Relaxed crystal structures

CrWO4 (C2/m), relaxed in r2SCAN+U:
{"group": "C2/m", "cell": {"a": 9.298, "b": 5.817, "c": 4.661, "beta": 91.95}, "sites": [["W", "4g", 0, 0.2283, 0], ["Cr", "4i", 0.2594, 0, 0.4905], ["O", "8j", 0.1467, 0.2442, 0.2958], ["O", "4i", 0.4066, 0, 0.1908], ["O", "4i", 0.1125, 0, 0.7841]]}

SnWO4 (I41md), relaxed in r2SCAN+U:
{"group": "I4_1md", "cell": {"a": 6.658, "c": 6.449}, "sites": [["W", "4a", 0, 0, 0], ["Sn", "4a", 0, 0, 0.4996], ["O", "8b", 0, 0.3019, 0.0009], ["O", "8b", 0, 0.3068, 0.4998]]}

CrW2O6 (Cm), relaxed in r2SCAN+U:
{"group": "Cm", "cell": {"a": 8.996, "b": 6.483, "c": 7.243, "beta": 109.96}, "sites": [["Cr", "2a", 0, 0, 0], ["Cr", "2a", -0.0043, 0, 0.4971], ["W", "2a", 0.6676, 0, 0.6648], ["W", "2a", 0.3292, 0, 0.3327], ["W", "2a", 0.6744, 0, 0.1665], ["W", "2a", 0.323, 0, 0.8296], ["O", "2a", 0.0991, 0, 0.7921], ["O", "2a", 0.8967, 0, 0.2033], ["O", "2a", 0.7725, 0, 0.4694], ["O", "2a", 0.5607, 0, 0.8649], ["O", "2a", 0.4289, 0, 0.1292], ["O", "2a", 0.2296, 0, 0.5337], ["O", "4b", -0.0052, 0.3078, 0.4937], ["O", "4b", 0.6612, 0.3074, 0.1688], ["O", "4b", 0.3372, 0.2958, 0.839]]}
